Relaxed structures from a DFT study of the Σ9 (114)[1-10] symmetric tilt grain boundary in CsCl-type RhAl

They can include metastable forms and reference structures, such as a clean host or a free molecule. Learned potentials proposed many of the starting structures, and made any amorphous part.

One form of the boundary (34 Al and 34 Rh atoms), relaxed in r2SCAN:
68
Lattice="4.2123 0 0 0 8.9356 0 0 0 24.7012" pbc="T T T"
Al 0 2.234 0.003
Rh 2.106 6.702 0.003
Al 2.106 4.213 0.732
Rh 0 8.686 0.685
Rh 2.106 1.726 1.391
Al 0 6.189 1.409
Rh 0 3.695 2.12
Al 2.106 8.165 2.126
Al 0 1.226 2.837
Rh 2.106 5.698 2.801
Rh 0 7.637 3.501
Al 2.106 3.133 3.577
Rh 2.106 0.677 4.141
Al 0 5.208 4.202
Rh 0 2.66 4.994
Al 2.106 7.152 5.198
Al 0 0.159 5.523
Rh 2.106 4.671 5.482
Al 0 4.627 6.834
Rh 2.106 0.203 6.874
Al 2.106 2.684 7.158
Rh 0 7.127 7.362
Al 0 0.741 8.154
Rh 2.106 5.145 8.215
Al 2.106 7.601 8.779
Rh 0 3.169 8.855
Al 0 5.694 9.519
Rh 2.106 1.23 9.555
Al 2.106 3.697 10.23
Rh 0 8.163 10.236
Al 0 1.721 10.947
Rh 2.106 6.194 10.965
Al 2.106 8.681 11.624
Rh 0 4.219 11.671
Rh 2.106 2.234 12.353
Al 0 6.702 12.353
Rh 0 0.249 13.036
Al 2.106 4.722 13.082
Rh 2.106 7.21 13.742
Al 0 2.746 13.76
Al 2.106 0.77 14.477
Rh 0 5.241 14.471
Rh 2.106 3.238 15.152
Al 0 7.709 15.188
Rh 0 1.299 15.852
Al 2.106 5.803 15.928
Rh 2.106 8.259 16.492
Al 0 3.727 16.552
Rh 0 6.276 17.345
Al 2.106 1.784 17.549
Rh 2.106 4.265 17.832
Al 0 8.777 17.873
Al 0 4.309 19.184
Rh 2.106 8.733 19.225
Al 2.106 6.252 19.509
Rh 0 1.808 19.713
Al 0 8.195 20.505
Rh 2.106 3.791 20.566
Al 2.106 1.335 21.129
Rh 0 5.767 21.205
Al 0 3.241 21.869
Rh 2.106 7.705 21.906
Rh 0 0.773 22.587
Al 2.106 5.238 22.58
Rh 2.106 2.742 23.316
Al 0 7.214 23.297
Al 2.106 0.255 23.975
Rh 0 4.717 24.022

One form of the boundary (36 Al and 36 Rh atoms), relaxed in r2SCAN:
72
Lattice="4.2123 0 0 0 8.9356 0 0 0 26.1061" pbc="T T T"
Al 1.053 3.22 0.033
Rh 3.159 7.695 0.03
Rh 1.053 0.736 0.717
Al 3.159 5.207 0.761
Rh 3.159 2.719 1.428
Al 1.053 7.183 1.435
Rh 1.053 4.692 2.132
Al 3.159 0.223 2.166
Rh 3.159 6.692 2.828
Al 1.053 2.218 2.867
Rh 1.053 8.629 3.533
Al 3.159 4.129 3.604
Rh 3.159 1.675 4.176
Al 1.053 6.201 4.226
Rh 1.053 3.66 5.012
Al 3.159 8.148 5.241
Rh 3.159 5.668 5.506
Al 1.053 1.157 5.555
Rh 3.159 1.2 6.91
Al 1.053 5.625 6.86
Al 3.159 3.68 7.174
Rh 1.053 8.127 7.403
Al 1.053 1.733 8.19
Rh 3.159 6.143 8.239
Al 3.159 8.597 8.811
Rh 1.053 4.161 8.883
Al 1.053 6.686 9.548
Rh 3.159 2.224 9.588
Al 3.159 4.691 10.249
Rh 1.053 0.224 10.283
Al 1.053 2.715 10.98
Rh 3.159 7.187 10.987
Al 3.159 0.739 11.654
Rh 1.053 5.203 11.699
Rh 3.159 3.228 12.385
Al 1.053 7.688 12.383
Rh 1.053 1.24 13.084
Al 3.159 5.715 13.086
Al 1.053 3.729 13.814
Rh 3.159 8.2 13.77
Al 3.159 1.753 14.488
Rh 1.053 6.216 14.482
Rh 3.159 4.244 15.185
Al 1.053 8.712 15.219
Rh 1.053 2.243 15.881
Al 3.159 6.717 15.921
Rh 3.159 0.307 16.586
Al 1.053 4.806 16.657
Rh 1.053 7.261 17.229
Al 3.159 2.735 17.279
Rh 3.159 5.276 18.065
Al 1.053 0.787 18.294
Rh 1.053 3.268 18.559
Al 3.159 7.779 18.608
Al 3.159 3.311 19.913
Rh 1.053 7.735 19.963
Al 1.053 5.255 20.227
Rh 3.159 0.808 20.456
Al 3.159 7.202 21.243
Rh 1.053 2.793 21.292
Al 1.053 0.338 21.864
Rh 3.159 4.774 21.936
Al 3.159 2.25 22.601
Rh 1.053 6.711 22.641
Al 1.053 4.244 23.302
Rh 3.159 8.712 23.336
Rh 1.053 1.749 24.04
Al 3.159 6.22 24.033
Al 1.053 8.197 24.707
Rh 3.159 3.732 24.752
Al 3.159 1.248 25.436
Rh 1.053 5.708 25.438

One form of the boundary (72 Al and 72 Rh atoms), relaxed in r2SCAN:
144
Lattice="8.4246 0 0 0 8.9356 0 0 0 26.1201" pbc="T T T"
Al 1.053 3.476 0.381
Al 5.265 3.477 0.388
Rh 3.161 7.94 0.426
Rh 7.37 7.95 0.399
Rh 1.052 0.995 1.067
Rh 5.267 0.986 1.093
Al 3.159 5.459 1.111
Al 7.372 5.459 1.105
Rh 3.161 2.972 1.805
Rh 7.369 2.972 1.799
Al 1.053 7.432 1.79
Al 5.265 7.433 1.808
Al 3.162 0.484 2.534
Al 7.37 0.485 2.529
Rh 1.052 4.951 2.482
Rh 5.266 4.957 2.491
Al 1.053 2.46 3.202
Al 5.265 2.459 3.212
Rh 3.154 6.932 3.215
Rh 7.377 6.936 3.2
Al 3.157 4.416 3.946
Al 7.373 4.415 3.942
Rh 1.053 8.888 3.869
Rh 5.266 8.893 3.908
Rh 3.147 1.951 4.583
Rh 7.383 1.952 4.581
Al 1.053 6.452 4.644
Al 5.265 6.456 4.648
Rh 1.052 3.905 5.321
Rh 5.265 3.903 5.309
Al 3.125 8.346 5.44
Al 7.407 8.347 5.435
Al 1.053 1.388 5.945
Al 5.265 1.459 5.944
Rh 3.153 5.888 5.932
Rh 7.377 5.889 5.923
Rh 5.268 7.89 6.884
Rh 3.16 1.055 7.278
Rh 7.372 1.055 7.275
Al 3.16 3.523 7.277
Al 7.372 3.523 7.276
Al 1.053 5.439 7.273
Al 5.265 5.439 7.28
Rh 1.056 7.89 7.669
Al 5.266 1.388 8.607
Al 1.053 1.459 8.608
Rh 3.165 5.889 8.63
Rh 7.366 5.888 8.621
Al 3.194 8.347 9.117
Al 7.337 8.346 9.113
Rh 1.053 3.903 9.243
Rh 5.265 3.905 9.232
Al 1.053 6.456 9.904
Al 5.265 6.452 9.909
Rh 3.171 1.952 9.972
Rh 7.359 1.951 9.969
Al 3.161 4.415 10.611
Al 7.369 4.416 10.607
Rh 1.054 8.893 10.645
Rh 5.265 8.888 10.684
Al 1.053 2.459 11.34
Rh 7.366 6.932 11.338
Al 5.265 2.46 11.35
Rh 3.164 6.936 11.352
Al 3.158 0.485 12.023
Al 7.374 0.484 12.019
Rh 1.054 4.957 12.061
Rh 5.264 4.951 12.07
Rh 7.373 2.972 12.748
Al 1.053 7.433 12.744
Rh 3.157 2.972 12.753
Al 5.265 7.432 12.763
Al 3.159 5.459 13.448
Al 7.372 5.459 13.441
Rh 1.055 0.986 13.459
Rh 5.264 0.995 13.486
Rh 7.373 7.94 14.127
Al 1.053 3.477 14.165
Al 5.265 3.476 14.171
Rh 3.158 7.95 14.153
Al 7.372 1.503 14.85
Al 3.16 1.503 14.868
Rh 1.055 5.964 14.859
Rh 5.264 5.963 14.865
Rh 7.373 3.985 15.543
Rh 3.158 3.979 15.551
Al 1.055 8.45 15.589
Al 5.263 8.452 15.594
Rh 1.048 2 16.26
Rh 5.271 2.004 16.275
Al 3.16 6.477 16.272
Al 7.372 6.476 16.262
Rh 7.372 0.048 16.929
Rh 3.159 0.043 16.968
Al 1.051 4.521 17.002
Al 5.268 4.52 17.006
Rh 1.041 6.983 17.641
Rh 5.278 6.985 17.643
Al 3.159 2.479 17.708
Al 7.372 2.483 17.704
Rh 3.159 5.032 18.369
Rh 7.372 5.03 18.381
Al 1.018 0.589 18.495
Al 5.3 0.589 18.5
Rh 1.047 3.047 18.983
Rh 5.271 3.048 18.992
Al 3.16 7.477 19.004
Al 7.371 7.547 19.005
Rh 3.157 1.046 19.944
Al 3.159 3.497 20.34
Al 7.372 3.497 20.333
Al 1.053 5.413 20.336
Al 5.265 5.413 20.337
Rh 1.053 7.88 20.335
Rh 5.265 7.88 20.338
Rh 7.369 1.046 20.729
Rh 1.059 3.048 21.681
Rh 5.259 3.047 21.69
Al 3.159 7.547 21.667
Al 7.372 7.477 21.668
Al 1.088 0.589 22.173
Al 5.23 0.589 22.177
Rh 3.16 5.03 22.292
Rh 7.372 5.032 22.303
Al 3.159 2.483 22.969
Al 7.372 2.479 22.964
Rh 1.066 6.985 23.029
Rh 5.253 6.983 23.032
Rh 3.16 0.048 23.744
Rh 7.371 0.043 23.705
Al 1.055 4.52 23.667
Al 5.264 4.521 23.671
Rh 1.059 2.004 24.398
Rh 5.26 2 24.412
Al 3.159 6.476 24.41
Al 7.372 6.477 24.4
Rh 3.16 3.985 25.13
Rh 7.37 3.979 25.121
Al 1.051 8.452 25.079
Al 5.267 8.45 25.084
Al 3.159 1.503 25.823
Al 7.372 1.503 25.804
Rh 1.051 5.963 25.808
Rh 5.267 5.964 25.813

One form of the boundary (34 Al and 34 Rh atoms), relaxed in r2SCAN:
68
Lattice="4.2123 0 0 0 8.9356 0 0 0 24.7011" pbc="T T T"
Al 2.106 2.234 -0.001
Rh 0 6.702 -0.001
Al 0 4.213 0.728
Rh 2.106 8.686 0.682
Rh 0 1.726 1.387
Al 2.106 6.189 1.406
Rh 2.106 3.695 2.117
Al 0 8.165 2.123
Al 2.106 1.226 2.834
Rh 0 5.698 2.798
Rh 2.106 7.637 3.498
Al 0 3.133 3.574
Rh 0 0.677 4.138
Al 2.106 5.208 4.198
Rh 2.106 2.66 4.991
Al 0 7.152 5.195
Al 2.106 0.159 5.519
Rh 0 4.671 5.478
Al 2.106 4.626 6.83
Rh 0 0.203 6.871
Al 0 2.684 7.154
Rh 2.106 7.127 7.358
Al 2.106 0.741 8.151
Rh 0 5.145 8.212
Al 0 7.601 8.775
Rh 2.106 3.169 8.851
Al 2.106 5.694 9.515
Rh 0 1.23 9.551
Al 0 3.697 10.226
Rh 2.106 8.163 10.232
Al 2.106 1.721 10.943
Rh 0 6.194 10.962
Al 0 8.681 11.621
Rh 2.106 4.219 11.667
Rh 0 2.234 12.35
Al 2.106 6.702 12.35
Rh 2.106 0.249 13.032
Al 0 4.723 13.079
Rh 0 7.21 13.738
Al 2.106 2.746 13.756
Al 0 0.77 14.473
Rh 2.106 5.241 14.467
Rh 0 3.238 15.148
Al 2.106 7.709 15.184
Rh 2.106 1.299 15.848
Al 0 5.803 15.924
Al 2.106 3.727 16.549
Rh 0 8.259 16.488
Rh 2.106 6.276 17.341
Al 0 1.784 17.545
Rh 0 4.265 17.829
Al 2.106 8.777 17.87
Al 2.106 4.309 19.181
Rh 0 8.733 19.221
Al 0 6.252 19.505
Rh 2.106 1.808 19.709
Al 2.106 8.195 20.501
Rh 0 3.791 20.562
Al 0 1.335 21.126
Rh 2.106 5.767 21.202
Al 2.106 3.241 21.866
Rh 0 7.705 21.902
Rh 2.106 0.773 22.583
Al 0 5.238 22.577
Rh 0 2.742 23.312
Al 2.106 7.214 23.294
Al 0 0.255 23.971
Rh 2.106 4.717 24.018

The cleaved cell (34 Al and 34 Rh atoms), relaxed in r2SCAN:
68
Lattice="4.2123 0 0 0 8.9356 0 0 0 37.7012" pbc="T T F"
Al 0.003 0.342 7.213
Rh 2.109 4.732 7.247
Rh 0.003 2.668 7.843
Al 2.109 7.104 7.784
Rh 2.109 0.614 8.413
Al 0.003 5.181 8.396
Al 2.109 3.137 9.092
Rh 0.003 7.637 9.153
Al 0.003 1.242 9.859
Rh 2.109 5.692 9.91
Al 2.109 8.182 10.549
Rh 0.003 3.722 10.591
Rh 2.109 1.72 11.264
Al 0.003 6.192 11.272
Al 2.109 4.206 11.969
Rh 0.003 8.685 11.979
Al 0.003 2.237 12.676
Rh 2.109 6.705 12.672
Al 2.109 0.256 13.401
Rh 0.003 4.722 13.375
Rh 2.109 2.739 14.065
Al 0.003 7.215 14.085
Rh 0.003 0.773 14.786
Al 2.109 5.242 14.808
Al 0.003 3.24 15.515
Rh 2.109 7.706 15.469
Al 2.109 1.334 16.25
Rh 0.003 5.768 16.183
Rh 2.109 3.788 16.819
Al 0.003 8.196 16.872
Rh 0.003 1.805 17.666
Al 2.109 6.251 17.878
Al 0.003 4.303 18.2
Rh 2.109 8.732 18.151
Al 0.003 8.771 19.501
Rh 2.109 4.264 19.551
Al 2.109 1.783 19.823
Rh 0.003 6.273 20.035
Al 0.003 3.728 20.829
Rh 2.109 8.256 20.883
Rh 0.003 1.3 21.519
Al 2.109 5.801 21.451
Rh 2.109 3.239 22.233
Al 0.003 7.708 22.186
Al 2.109 0.774 22.893
Rh 0.003 5.241 22.916
Al 0.003 2.747 23.616
Rh 2.109 7.207 23.636
Rh 0.003 0.254 24.326
Al 2.109 4.723 24.3
Rh 2.109 2.237 25.029
Al 0.003 6.705 25.026
Rh 0.003 4.217 25.722
Al 2.109 8.674 25.732
Al 0.003 1.724 26.43
Rh 2.109 6.188 26.437
Rh 0.003 8.189 27.11
Al 2.109 3.715 27.153
Rh 2.109 1.225 27.791
Al 0.003 5.709 27.842
Rh 0.003 3.169 28.548
Al 2.109 7.604 28.609
Al 0.003 0.713 29.305
Rh 2.109 5.081 29.288
Al 2.109 2.636 29.917
Rh 0.003 7.136 29.858
Rh 2.109 0.265 30.454
Al 0.003 4.81 30.488

The cleaved cell (34 Al and 34 Rh atoms), relaxed in r2SCAN:
68
Lattice="4.2123 0 0 0 8.9356 0 0 0 37.7012" pbc="T T F"
Rh 2.109 4.741 6.585
Al 2.109 7.121 7.196
Al 0.003 5.118 7.78
Rh 2.109 0.588 7.916
Al 2.109 3.087 8.419
Rh 0.003 7.546 8.498
Al 0.003 1.159 9.043
Rh 2.109 5.582 9.247
Rh 0.003 3.63 9.884
Al 2.109 8.12 9.901
Rh 2.109 1.681 10.595
Al 0.003 6.134 10.582
Al 2.109 4.135 11.304
Rh 0.003 8.634 11.301
Al 0.003 2.171 11.98
Rh 2.109 6.631 11.995
Al 2.109 0.197 12.709
Rh 0.003 4.666 12.706
Rh 2.109 2.677 13.388
Al 0.003 7.161 13.395
Rh 0.003 0.712 14.106
Al 2.109 5.176 14.132
Al 0.003 3.186 14.828
Rh 2.109 7.648 14.79
Rh 0.003 5.714 15.505
Al 2.109 1.27 15.557
Rh 2.109 3.724 16.148
Al 0.003 8.141 16.2
Rh 0.003 1.752 16.974
Al 2.109 6.211 17.15
Al 0.003 4.258 17.525
Rh 2.109 8.689 17.474
Al 0.003 8.824 18.826
Rh 2.109 4.32 18.873
Al 2.109 1.838 19.082
Rh 0.003 6.336 19.343
Al 0.003 3.811 20.166
Rh 2.109 8.333 20.204
Rh 0.003 1.377 20.824
Al 2.109 5.877 20.768
Rh 2.109 3.316 21.55
Al 0.003 7.781 21.503
Al 2.109 0.853 22.207
Rh 0.003 5.32 22.24
Al 0.003 2.822 22.93
Rh 2.109 7.289 22.95
Rh 0.003 0.333 23.644
Al 2.109 4.804 23.619
Rh 2.109 2.314 24.333
Al 0.003 6.787 24.346
Rh 0.003 4.298 25.034
Al 2.109 8.755 25.058
Al 0.003 1.8 25.741
Rh 2.109 6.28 25.742
Rh 0.003 8.251 26.441
Al 2.109 3.792 26.468
Rh 2.109 1.299 27.118
Al 0.003 5.777 27.164
Rh 0.003 3.287 27.797
Al 2.109 7.716 27.984
Al 0.003 0.805 28.532
Rh 2.109 5.219 28.55
Rh 0.003 7.199 29.247
Al 2.109 2.77 29.329
Rh 2.109 0.315 29.942
Al 0.003 4.795 29.892
Rh 0.003 2.325 30.496
Al 0.003 8.791 31.117
